Relaxed surfaces of PbCeV2O8 (I-4m2)

Miller indices refer to the conventional cell with roughly a = 7.5 Å, c = 6.5 Å. A slab's termination, or an adsorbate's site, needn't be the most stable one. Unless it was free, the lattice is the bulk crystal's, which may come from another functional.

A (100) slab with CH3 added as an adsorbate (1 C, 2 Ce, 3 H, 16 O, 2 Pb and 4 V atoms, net moment 1 μB), relaxed in r2SCAN+U with the first 10 atoms held:
28
Lattice="6.4355 0 0 0 7.3755 0 0 0 22.0356" pbc="T T F"
O 4.097 0.002 6.649
O 3.589 3.688 6.771
Pb 6.375 0.001 7.834
O 6.003 2.43 7.868
V 4.841 3.69 7.927
O 5.997 4.953 7.869
V 3.178 0 7.987
O 2.163 1.416 8.012
O 2.164 5.958 8.009
Ce 1.713 3.688 8.104
O 3.792 3.707 9.328
O 4.376 7.373 9.293
O 0.576 0.016 10.305
O 1.152 3.718 10.403
Ce 4.908 -0.001 11.446
Pb 3.29 3.702 11.633
V 1.631 0.006 11.669
O 2.794 1.28 11.732
O 5.469 2.363 11.691
V 0.046 3.698 11.701
O 5.459 5.041 11.707
O 2.776 6.096 11.741
O 0.436 0.039 12.869
O 1.019 3.657 13.187
H 0.54 2.011 14.337
C 0.76 3.075 14.455
H 6.358 3.588 14.935
H 1.65 3.2 15.076

A (100) slab with CH3 added as an adsorbate (1 C, 2 Ce, 3 H, 16 O, 2 Pb and 4 V atoms, net moment 1 μB), relaxed in r2SCAN+U with the first 10 atoms held:
28
Lattice="6.4355 0 0 0 7.3755 0 0 0 22.0356" pbc="T T F"
O 4.097 0.002 6.649
O 3.589 3.688 6.771
Pb 6.375 0.001 7.834
O 6.003 2.43 7.868
V 4.841 3.69 7.927
O 5.997 4.953 7.869
V 3.178 0 7.987
O 2.163 1.416 8.012
O 2.164 5.958 8.009
Ce 1.713 3.688 8.104
O 3.797 3.705 9.313
O 4.381 7.373 9.29
O 1.178 3.695 10.316
O 0.654 0.059 10.417
Ce 4.907 0.01 11.439
V 1.692 0.002 11.743
O 5.464 2.296 11.684
V 0.063 3.691 11.679
Pb 3.274 3.676 11.657
O 5.47 5.093 11.729
O 2.816 1.259 11.796
O 2.767 6.1 11.759
O 1.034 3.676 13.003
O 0.49 0.002 13.102
H 0.624 5.65 14.235
C 0.578 6.734 14.371
H 1.465 7.084 14.905
H 6.132 7.007 14.957

A (100) slab with CH3 added as an adsorbate (1 C, 2 Ce, 3 H, 16 O, 2 Pb and 4 V atoms, net moment 1 μB), relaxed in r2SCAN+U with the first 10 atoms held:
28
Lattice="6.4355 0 0 0 7.3755 0 0 0 22.0356" pbc="T T F"
O 4.097 0.002 6.649
O 3.589 3.688 6.771
Pb 6.375 0.001 7.834
O 6.003 2.43 7.868
V 4.841 3.69 7.927
O 5.997 4.953 7.869
V 3.178 0 7.987
O 2.163 1.416 8.012
O 2.164 5.958 8.009
Ce 1.713 3.688 8.104
O 4.373 0 9.294
O 3.79 3.706 9.329
O 0.567 0.019 10.31
O 1.154 3.684 10.402
Ce 4.907 0.005 11.445
Pb 3.289 3.69 11.631
O 2.794 1.277 11.735
O 5.453 2.348 11.69
V 0.043 3.684 11.696
O 5.466 5.025 11.693
O 2.78 6.089 11.733
V 1.634 7.374 11.671
O 0.445 0.015 12.872
O 1.013 3.686 13.178
C 0.767 3.754 14.565
H 0.225 4.673 14.804
H 0.191 2.881 14.884
H 1.725 3.758 15.09

A (100) slab with CH3 added as an adsorbate (1 C, 2 Ce, 3 H, 16 O, 2 Pb and 4 V atoms, net moment 1 μB), relaxed in r2SCAN+U with the first 10 atoms held:
28
Lattice="6.4355 0 0 0 7.3755 0 0 0 22.0356" pbc="T T F"
O 4.097 0.002 6.649
O 3.589 3.688 6.771
Pb 6.375 0.001 7.834
O 6.003 2.43 7.868
V 4.841 3.69 7.927
O 5.997 4.953 7.869
V 3.178 0 7.987
O 2.163 1.416 8.012
O 2.164 5.958 8.009
Ce 1.713 3.688 8.104
O 4.374 0.001 9.295
O 3.792 3.684 9.329
O 0.572 0.004 10.304
O 1.153 3.703 10.4
Ce 4.903 7.359 11.447
Pb 3.288 3.691 11.632
V 1.63 0 11.666
O 2.788 1.275 11.743
O 5.483 2.35 11.702
V 0.048 3.691 11.701
O 5.453 5.029 11.691
O 2.779 6.09 11.724
O 0.436 0.005 12.867
O 1.016 3.668 13.191
H 0.554 1.972 14.279
C 0.803 3.024 14.436
H 1.723 3.097 15.022
H 0.002 3.529 14.982

A (100) slab (2 Ce, 16 O, 2 Pb and 4 V atoms), relaxed in r2SCAN+U with the first 10 atoms held:
24
Lattice="6.4355 0 0 0 7.3755 0 0 0 22.0356" pbc="T T F"
O 4.097 0.002 6.649
O 3.589 3.688 6.771
Pb 6.375 0.001 7.834
O 6.003 2.43 7.868
V 4.841 3.69 7.927
O 5.997 4.953 7.869
V 3.178 0 7.987
O 2.163 1.416 8.012
O 2.164 5.958 8.009
Ce 1.713 3.688 8.104
O 4.373 0.001 9.299
O 3.769 3.687 9.29
O 0.55 0 10.247
O 1.153 3.69 10.239
Ce 4.935 0 11.435
O 5.384 2.272 11.535
O 5.384 5.104 11.535
V 1.626 0.001 11.608
V 6.399 3.688 11.556
O 2.782 1.263 11.664
Pb 3.163 3.688 11.702
O 2.786 6.116 11.667
O 0.375 0.002 12.765
O 0.885 3.689 12.893
